Relaxed crystal structures

CaCdUF8 (I-4m2), relaxed in r2SCAN:
{"group": "I-4m2", "cell": {"a": 5.46, "c": 10.988}, "sites": [["Ca", "2a", 0, 0, 0], ["Cd", "2c", 0, 0.5, 0.25], ["U", "2d", 0, 0.5, 0.75], ["F", "16j", 0.2346, 0.2428, 0.8662]]}

CaUF6 (P-6m2), relaxed in r2SCAN:
{"group": "P-6m2", "cell": {"a": 4.053, "c": 7.04}, "sites": [["Ca", "1c", "1/3", "2/3", 0], ["U", "1f", "2/3", "1/3", 0.5], ["F", "1a", 0, 0, 0], ["F", "1b", 0, 0, 0.5], ["F", "2h", "1/3", "2/3", 0.3362], ["F", "2i", "2/3", "1/3", 0.197]]}

Ca2UF7 (Immm), relaxed in r2SCAN:
{"group": "Immm", "cell": {"a": 4.079, "b": 11.657, "c": 5.593}, "sites": [["U", "2a", 0, 0, 0], ["Ca", "4g", 0, 0.3434, 0], ["F", "2c", 0.5, 0.5, 0], ["F", "4j", 0.5, 0, 0.2265], ["F", "8l", 0, 0.1785, 0.235]]}

CaUF6 (P-6), relaxed in r2SCAN:
{"group": "P-6", "cell": {"a": 6.004, "c": 3.676}, "sites": [["U", "1c", "1/3", "2/3", 0], ["Ca", "1f", "2/3", "1/3", 0.5], ["F", "3j", 0.4081, 0.3334, 0], ["F", "3k", 0.5934, 0.6915, 0.5]]}

CaThF6 (P-6), relaxed in r2SCAN:
{"group": "P-6", "cell": {"a": 6.012, "c": 3.79}, "sites": [["Th", "1c", "1/3", "2/3", 0], ["Ca", "1f", "2/3", "1/3", 0.5], ["F", "3j", 0.4068, 0.3289, 0], ["F", "3k", 0.5935, 0.6846, 0.5]]}

CdUF6 (P-6), relaxed in r2SCAN:
{"group": "P-6", "cell": {"a": 5.971, "c": 3.654}, "sites": [["U", "1c", "1/3", "2/3", 0], ["Cd", "1f", "2/3", "1/3", 0.5], ["F", "3j", 0.4059, 0.3286, 0], ["F", "3k", 0.5948, 0.6907, 0.5]]}

CaUF5 (P4/mmm), relaxed in r2SCAN:
{"group": "P4/mmm", "cell": {"a": 3.813, "c": 6.062}, "sites": [["Ca", "1a", 0, 0, 0], ["U", "1d", 0.5, 0.5, 0.5], ["F", "1b", 0, 0, 0.5], ["F", "4i", 0, 0.5, 0.2207]]}

Cd2UF7 (I4/mmm), relaxed in r2SCAN:
{"group": "I4/mmm", "cell": {"a": 3.795, "c": 17.567}, "sites": [["U", "2a", 0, 0, 0], ["Cd", "4e", 0, 0, 0.3268], ["F", "2b", 0, 0, 0.5], ["F", "4d", 0, 0.5, 0.25], ["F", "8g", 0, 0.5, 0.0959]]}
